Relaxed structures: Fd-3m MgAl2O4(100) on Cmcm Sr2Ta2O7(010)

2 cells of MgAl2O4(100) on 3 of Sr2Ta2O7(010), with [011] along [001]; the film is strained by +4.1% and −0.2% in the plane and −2.2% along its normal. The learned potential PET-MAD placed the film on the substrate, for up to three pairs of terminations. DFT then relaxed up to 6 Å on each side of the interface, with the rest of the substrate held and the rest of the film rigid, and the same atoms of each slab alone.

The interface (36 Al, 18 Mg, 156 O, 24 Sr and 24 Ta atoms), relaxed in r2SCAN+rVV10:
258
Lattice="0 5.6893 0 -11.8646 0 0 0 0 60.48" pbc="T T F"
O -9.886 2.858 7.856
O -5.931 2.858 7.856
O -1.976 2.858 7.856
O -9.887 5.657 7.868
O -5.932 5.657 7.868
O -1.977 5.657 7.868
Sr -7.91 4.257 8.361
Sr -3.955 4.257 8.361
Sr 0 4.257 8.361
Ta -9.885 1.418 8.975
Ta -5.931 1.418 8.975
Ta -1.976 1.418 8.975
O -7.909 1.422 9.338
O -3.954 1.422 9.338
O 0 1.422 9.338
O -9.888 0.03 10.705
O -5.933 0.03 10.705
O -1.978 0.03 10.705
O -9.89 2.824 10.696
O -5.935 2.824 10.696
O -1.98 2.824 10.696
Sr -11.859 1.424 11.941
Sr -7.904 1.424 11.941
Sr -3.95 1.424 11.941
Ta -9.882 4.268 11.929
Ta -5.928 4.268 11.929
Ta -1.973 4.268 11.929
O -7.91 4.267 12.137
O -3.955 4.267 12.137
O 0 4.267 12.137
O -9.887 0 13.419
O -5.932 0 13.419
O -1.977 0 13.419
O -9.887 2.845 13.419
O -5.932 2.845 13.419
O -1.977 2.845 13.419
O -7.91 1.422 14.7
O -3.955 1.422 14.7
O 0 1.422 14.7
Ta -9.887 1.422 14.915
Ta -5.932 1.422 14.915
Ta -1.977 1.422 14.915
Sr -7.91 4.267 14.874
Sr -3.955 4.267 14.874
Sr 0 4.267 14.874
O -9.887 2.893 16.124
O -5.932 2.893 16.124
O -1.977 2.893 16.124
O -9.887 5.641 16.124
O -5.932 5.641 16.124
O -1.977 5.641 16.124
O -7.91 4.267 17.483
O -3.955 4.267 17.483
O 0 4.267 17.483
Ta -9.887 4.267 17.769
Ta -5.932 4.267 17.769
Ta -1.977 4.267 17.769
O -9.887 2.907 19.041
O -5.932 2.907 19.041
O -1.977 2.907 19.041
O -9.887 5.627 19.041
O -5.932 5.627 19.041
O -1.977 5.627 19.041
Sr -7.91 1.422 19.207
Sr -3.955 1.422 19.207
Sr 0 1.422 19.207
Sr -9.887 4.267 21.223
Sr -5.932 4.267 21.223
Sr -1.977 4.267 21.223
O -7.91 0.062 21.389
O -3.955 0.062 21.389
O 0 0.062 21.389
O -7.91 2.783 21.389
O -3.955 2.783 21.389
O 0 2.783 21.389
Ta -7.91 1.422 22.66
Ta -3.955 1.422 22.66
Ta 0 1.422 22.66
O -9.887 1.422 22.947
O -5.932 1.422 22.947
O -1.977 1.422 22.947
O -7.91 0.048 24.306
O -3.955 0.048 24.306
O 0 0.048 24.306
O -7.91 2.796 24.306
O -3.955 2.796 24.306
O 0 2.796 24.306
Ta -7.91 4.267 25.514
Ta -3.955 4.267 25.514
Ta 0 4.267 25.514
Sr -9.887 1.422 25.556
Sr -5.932 1.422 25.556
Sr -1.977 1.422 25.556
O -9.887 4.267 25.73
O -5.932 4.267 25.73
O -1.977 4.267 25.73
O -7.91 0 27.011
O -3.955 0 27.011
O 0 0 27.011
O -7.91 2.845 27.011
O -3.955 2.845 27.011
O 0 2.845 27.011
O -9.88 1.43 28.302
O -1.984 1.369 28.331
O -5.934 1.458 28.29
Sr -5.917 4.238 28.426
Sr -9.884 4.258 28.444
Sr -1.959 4.289 28.428
Ta -11.859 1.43 28.525
Ta -7.906 1.406 28.522
Ta -3.96 1.417 28.531
O -7.875 5.438 29.512
O -3.919 3.028 29.578
O -0.014 3.001 29.612
O -11.805 0.035 29.791
O -4.084 0.039 29.839
O -7.917 2.772 29.841
O -1.971 4.474 31.039
O -9.89 4.305 31.124
O -5.917 4.064 31.265
Ta -3.888 4.135 31.35
Ta -7.89 4.399 31.335
Ta 0 4.206 31.353
O -7.784 0.395 31.927
O -3.753 2.494 32.119
O -0.118 2.641 32.273
Sr -6.011 1.765 32.845
Sr -9.871 1.395 32.871
O -11.859 5.337 32.919
O -8.128 3.378 33.037
Sr -1.962 1.2 33.067
O -3.791 5.071 33.087
O -8.463 0.101 34.36
O -1.964 3.159 34.462
Al -3.584 3.892 34.454
Mg -0.275 4.112 34.466
Al -9.013 4.159 34.457
O -4.982 2.88 34.579
O -10.456 3.147 34.6
Mg -7.247 5.595 35.903
O -3.451 4.163 36.231
O -8.822 4.174 36.28
O -0.409 1.513 36.434
O -3.36 1.655 36.413
Al -10.819 2.629 36.413
Al -4.871 2.75 36.401
Al -1.89 2.752 36.383
O -0.335 4.045 36.442
O -6.414 1.517 36.547
O -9.232 1.675 36.594
O -6.324 4.022 36.597
Al -7.789 2.762 36.759
Mg -3.349 0.014 37.384
Mg -9.388 5.662 37.513
O -10.97 2.814 38.298
O -5.018 2.772 38.337
O -1.68 2.823 38.283
Al -0.432 1.361 38.364
Al -0.407 4.229 38.35
Al -6.271 1.361 38.482
O -7.567 2.8 38.521
Al -6.256 4.207 38.467
O -10.993 5.636 38.512
O -7.614 5.638 38.477
O -5.006 5.636 38.518
O -1.703 5.639 38.495
Mg -3.329 2.784 39.343
Mg -9.336 2.777 39.386
O -6.316 1.196 40.324
O -0.384 1.196 40.324
O -6.325 4.375 40.323
O -0.393 4.375 40.323
Al -10.77 5.63 40.397
Al -7.803 5.63 40.396
Al -4.838 5.63 40.397
Al -1.871 5.63 40.396
O -9.284 1.196 40.47
O -3.351 1.196 40.47
O -9.29 4.374 40.471
O -3.357 4.374 40.471
Mg -6.321 2.786 41.425
Mg -0.389 2.786 41.425
O -10.582 5.629 42.282
O -7.993 5.633 42.28
O -4.649 5.629 42.282
O -2.06 5.633 42.28
Al -9.286 1.363 42.368
Al -3.354 1.363 42.368
Al -9.289 4.208 42.369
Al -3.356 4.208 42.369
O -10.582 2.783 42.454
O -7.993 2.789 42.455
O -4.65 2.783 42.454
O -2.06 2.789 42.455
Mg -6.322 5.63 43.312
Mg -0.39 5.63 43.312
O -9.291 1.53 44.265
O -3.359 1.53 44.265
Al -10.77 2.786 44.338
Al -7.804 2.786 44.34
Al -4.837 2.786 44.338
Al -1.872 2.786 44.34
O -9.282 4.041 44.266
O -3.35 4.041 44.266
O -6.323 1.53 44.413
O -0.391 1.53 44.413
O -6.318 4.041 44.413
O -0.385 4.041 44.413
Mg -9.287 5.63 45.367
Mg -3.355 5.63 45.367
O -10.959 2.788 46.223
O -7.615 2.784 46.224
O -5.026 2.788 46.223
O -1.683 2.784 46.224
Al -6.322 1.363 46.311
Al -0.39 1.363 46.311
Al -6.32 4.208 46.31
Al -0.388 4.208 46.31
O -10.959 5.634 46.398
O -7.616 5.628 46.397
O -5.027 5.634 46.398
O -1.684 5.628 46.397
Mg -9.287 2.723 47.234
Mg -3.355 2.723 47.234
O -6.326 1.205 48.224
O -0.394 1.205 48.224
O -6.331 4.368 48.198
O -0.399 4.368 48.198
O -9.211 4.353 48.262
O -3.278 4.353 48.262
Al -10.772 5.618 48.265
Al -4.84 5.618 48.265
Al -7.778 5.652 48.301
Al -1.846 5.652 48.301
O -9.285 1.164 48.393
O -3.353 1.164 48.393
Mg -6.469 2.8 49.339
Mg -0.537 2.8 49.339
Al -9.223 4.12 50.054
Al -3.29 4.12 50.054
O -10.552 5.487 50.086
O -4.619 5.487 50.086
O -10.628 2.868 50.306
O -4.695 2.868 50.306
O -7.988 5.564 50.308
O -2.056 5.564 50.308
Al -9.358 1.272 50.374
Al -3.426 1.272 50.374
O -8.148 2.698 50.415
O -2.216 2.698 50.415
Mg -5.981 5.538 51.521
Mg -0.049 5.538 51.521
Al -11.036 2.747 52.051
Al -5.103 2.747 52.051
O -10.449 1.166 52.158
O -4.517 1.166 52.158
O -5.933 4.037 52.644
O -0.001 4.037 52.644

The strained slab of Fd-3m MgAl2O4(100) alone (36 Al, 18 Mg and 72 O atoms), relaxed in r2SCAN+rVV10:
126
Lattice="0 5.6893 0 -11.8646 0 0 0 0 32" pbc="T T F"
O -7.938 5.199 6.715
O -2.005 5.198 6.714
O -10.89 3.958 7.282
O -4.958 3.958 7.282
Al -9.306 4.565 7.368
Al -3.373 4.565 7.368
Mg -6.417 5.354 7.812
Mg -0.484 5.354 7.812
O -9.37 1.672 8.929
O -3.438 1.672 8.929
O -6.385 1.5 9.002
O -0.453 1.5 9.002
Al -10.869 2.869 8.951
Al -4.937 2.869 8.951
O -9.159 4.105 9.093
O -3.227 4.105 9.093
Al -7.877 2.724 9.251
Al -1.945 2.724 9.251
O -6.481 4.011 9.251
O -0.549 4.011 9.251
Mg -9.281 0.09 10.11
Mg -3.349 0.09 10.11
O -11 2.77 10.92
O -5.068 2.77 10.92
Al -6.308 1.33 11.041
Al -0.375 1.33 11.041
O -7.64 2.696 11.054
O -1.708 2.696 11.054
Al -6.352 4.189 11.077
Al -0.42 4.189 11.077
O -10.964 5.62 11.132
O -5.031 5.62 11.132
O -7.625 5.628 11.161
O -1.693 5.628 11.161
Mg -9.352 2.786 12.008
Mg -3.42 2.786 12.008
O -6.323 1.19 12.963
O -0.391 1.19 12.963
O -6.332 4.368 12.962
O -0.399 4.368 12.962
Al -10.777 5.624 13.037
Al -7.81 5.624 13.035
Al -4.845 5.624 13.037
Al -1.878 5.624 13.035
O -9.291 1.19 13.109
O -3.358 1.19 13.109
O -9.296 4.368 13.11
O -3.364 4.368 13.11
Mg -6.328 2.78 14.064
Mg -0.395 2.78 14.064
O -10.588 5.623 14.921
O -7.999 5.627 14.919
O -4.656 5.623 14.921
O -2.067 5.627 14.919
Al -9.293 1.357 15.007
Al -3.361 1.357 15.007
Al -9.295 4.202 15.008
Al -3.363 4.202 15.008
O -10.589 2.777 15.093
O -7.999 2.783 15.094
O -4.657 2.777 15.093
O -2.067 2.783 15.094
Mg -6.329 5.624 15.95
Mg -0.396 5.624 15.95
O -9.298 1.524 16.904
O -3.365 1.524 16.904
O -9.289 4.035 16.905
O -3.357 4.035 16.905
Al -10.776 2.78 16.977
Al -7.811 2.78 16.979
Al -4.844 2.78 16.977
Al -1.878 2.78 16.979
O -6.33 1.524 17.052
O -0.398 1.524 17.052
O -6.324 4.035 17.052
O -0.392 4.035 17.052
Mg -9.294 5.624 18.006
Mg -3.362 5.624 18.006
O -10.966 2.782 18.862
O -7.622 2.778 18.863
O -5.033 2.782 18.862
O -1.69 2.778 18.863
Al -6.327 4.202 18.949
Al -0.395 4.202 18.949
Al -6.329 1.357 18.951
Al -0.397 1.357 18.951
O -10.966 5.628 19.037
O -7.623 5.621 19.036
O -5.033 5.628 19.037
O -1.69 5.621 19.036
Mg -9.294 2.717 19.873
Mg -3.362 2.717 19.873
O -6.338 4.362 20.837
O -0.406 4.362 20.837
O -6.333 1.199 20.863
O -0.4 1.199 20.863
O -9.217 4.347 20.901
O -3.285 4.347 20.901
Al -10.779 5.612 20.904
Al -7.785 5.646 20.94
Al -4.846 5.612 20.904
Al -1.852 5.646 20.94
O -9.292 1.158 21.032
O -3.359 1.158 21.032
Mg -6.476 2.794 21.978
Mg -0.543 2.794 21.978
Al -9.229 4.114 22.693
Al -3.297 4.114 22.693
O -10.558 5.481 22.726
O -4.626 5.481 22.726
O -10.634 2.862 22.945
O -4.702 2.862 22.945
O -7.995 5.558 22.947
O -2.063 5.558 22.947
Al -9.365 1.266 23.014
Al -3.433 1.266 23.014
O -8.155 2.692 23.054
O -2.223 2.692 23.054
Mg -5.988 5.531 24.16
Mg -0.056 5.531 24.16
Al -11.042 2.741 24.689
Al -5.11 2.741 24.689
O -10.456 1.16 24.797
O -4.524 1.16 24.797
O -5.94 4.031 25.283
O -0.008 4.031 25.283
